Relaxed structures: R3m InSe(0001) on P63/mmc WS2(0001)

4 cells of InSe(0001) on 7 of WS2(0001), with [11-20] along [5-4-10]; the film is strained by +4.2% and +4.2% in the plane and −3.1% along its normal. The learned potential PET-MAD placed the film on the substrate, for up to three pairs of terminations. DFT then relaxed up to 6 Å on each side of the interface, with the rest of the substrate held and the rest of the film rigid, and the same atoms of each slab alone.

The interface (24 In, 56 S, 24 Se and 28 W atoms), relaxed in r2SCAN+rVV10:
132
Lattice="-1.5837 8.2292 0 -6.3348 -5.4861 0 0 0 60.48" pbc="T T F"
S -6.334 -1.83 7.001
S -3.166 -1.83 7.001
S -4.75 0.913 7.001
S -1.583 0.913 7.001
S -6.334 3.656 7.001
S -3.166 3.656 7.001
S -1.583 6.4 7.001
W -6.335 -3.659 8.562
W -4.752 -0.916 8.562
W -1.584 -0.916 8.562
W -6.335 1.827 8.562
W -3.168 1.827 8.562
W -4.752 4.57 8.562
W -1.584 4.57 8.562
S -6.335 -1.829 10.124
S -3.167 -1.829 10.124
S -4.751 0.914 10.124
S -1.584 0.914 10.124
S -6.335 3.657 10.124
S -3.167 3.657 10.124
S -1.584 6.4 10.124
S -6.335 -3.657 13.177
S -4.751 -0.914 13.177
S -1.584 -0.914 13.177
S -6.335 1.829 13.177
S -3.167 1.829 13.177
S -4.751 4.572 13.177
S -1.584 4.572 13.177
W -6.335 -1.829 14.739
W -3.167 -1.829 14.739
W -4.751 0.914 14.739
W -1.584 0.914 14.739
W -6.335 3.657 14.739
W -3.167 3.657 14.739
W -1.584 6.401 14.739
S -6.335 -3.657 16.301
S -4.751 -0.914 16.301
S -1.584 -0.914 16.301
S -6.335 1.829 16.301
S -3.167 1.829 16.301
S -4.751 4.572 16.301
S -1.584 4.572 16.301
S -6.335 -1.829 19.387
S -3.167 -1.829 19.387
S -4.751 0.914 19.387
S -1.584 0.914 19.387
S -6.335 3.657 19.387
S -3.167 3.657 19.387
S -1.584 6.401 19.387
W -6.335 -3.657 20.949
W -4.751 -0.914 20.949
W -1.584 -0.914 20.949
W -6.335 1.829 20.949
W -3.167 1.829 20.949
W -4.751 4.572 20.949
W -1.584 4.572 20.949
S -6.335 -1.829 22.51
S -3.167 -1.829 22.51
S -4.751 0.914 22.51
S -1.584 0.914 22.51
S -6.335 3.657 22.51
S -3.167 3.657 22.51
S -1.584 6.401 22.51
S -6.335 -3.658 25.564
S -4.747 -0.907 25.564
S -1.589 -0.91 25.564
S -6.333 1.835 25.564
S -3.167 1.827 25.564
S -4.754 4.577 25.564
S -1.585 4.574 25.554
W -6.333 -1.825 27.12
W -3.17 -1.827 27.134
W -4.753 0.92 27.133
W -1.583 0.916 27.133
W -6.336 3.661 27.132
W -3.17 3.657 27.121
W -1.587 6.405 27.12
S -6.334 -3.644 28.693
S -4.757 -0.905 28.693
S -1.586 -0.917 28.695
S -6.346 1.83 28.693
S -3.163 1.834 28.695
S -4.745 4.57 28.695
S -1.584 4.575 28.668
Se -4.017 -2.26 31.969
Se -0.846 0.493 31.969
Se -4.81 1.861 31.97
Se -1.647 4.606 32.024
In -3.224 0.03 33.135
In -6.386 -2.718 33.152
In -7.181 1.417 33.153
In -4.031 4.144 33.157
In -3.23 0.031 35.942
In -6.396 -2.713 35.95
In -7.189 1.406 35.951
In -4.024 4.145 35.953
Se -4.023 -2.254 37.12
Se -0.855 0.489 37.12
Se -4.815 1.861 37.12
Se -1.647 4.604 37.12
Se -5.608 -0.424 40.149
Se -2.441 2.32 40.149
Se -6.4 3.691 40.149
Se -3.233 6.434 40.149
In -4.024 -2.252 41.327
In -0.857 0.491 41.327
In -4.816 1.862 41.327
In -1.649 4.606 41.327
In -4.023 -2.254 44.12
In -0.855 0.489 44.12
In -4.815 1.86 44.12
In -1.647 4.604 44.12
Se -5.606 -0.425 45.294
Se -2.439 2.318 45.294
Se -6.398 3.69 45.294
Se -3.231 6.433 45.294
Se -6.4 -2.709 48.323
Se -3.233 0.034 48.323
Se -7.192 1.405 48.323
Se -4.025 4.148 48.323
In -5.608 -0.423 49.5
In -2.441 2.32 49.5
In -6.4 3.691 49.5
In -3.232 6.434 49.5
In -5.607 -0.423 52.302
In -2.439 2.321 52.302
In -6.399 3.692 52.302
In -3.231 6.435 52.302
Se -6.399 -2.709 53.48
Se -3.231 0.034 53.48
Se -7.19 1.406 53.48
Se -4.023 4.149 53.48

The strained slab of R3m InSe(0001) alone (24 In and 24 Se atoms), relaxed in r2SCAN+rVV10:
48
Lattice="-1.5837 8.2292 0 -6.3348 -5.4861 0 0 0 34.56" pbc="T T F"
Se -4.02 -2.253 6.526
Se -0.853 0.49 6.526
Se -4.811 1.861 6.526
Se -1.644 4.604 6.525
In -6.395 -2.71 7.704
In -3.229 0.033 7.704
In -7.187 1.405 7.703
In -4.02 4.148 7.704
In -6.398 -2.712 10.504
In -3.23 0.032 10.504
In -7.189 1.403 10.504
In -4.022 4.146 10.504
Se -4.023 -2.254 11.675
Se -0.855 0.489 11.675
Se -4.815 1.861 11.675
Se -1.647 4.604 11.675
Se -5.608 -0.424 14.704
Se -2.441 2.32 14.704
Se -6.4 3.691 14.704
Se -3.233 6.434 14.704
In -4.024 -2.252 15.882
In -0.857 0.491 15.882
In -4.816 1.862 15.882
In -1.649 4.606 15.882
In -4.023 -2.254 18.675
In -0.855 0.489 18.675
In -4.815 1.86 18.675
In -1.647 4.604 18.675
Se -5.606 -0.425 19.849
Se -2.439 2.318 19.849
Se -6.398 3.69 19.849
Se -3.231 6.433 19.849
Se -6.4 -2.709 22.878
Se -3.233 0.034 22.878
Se -7.192 1.405 22.878
Se -4.025 4.148 22.878
In -5.608 -0.423 24.055
In -2.441 2.32 24.055
In -6.4 3.691 24.055
In -3.232 6.434 24.055
In -5.607 -0.423 26.857
In -2.439 2.321 26.857
In -6.399 3.692 26.857
In -3.231 6.435 26.857
Se -6.399 -2.709 28.035
Se -3.231 0.034 28.035
Se -7.19 1.406 28.035
Se -4.023 4.149 28.035
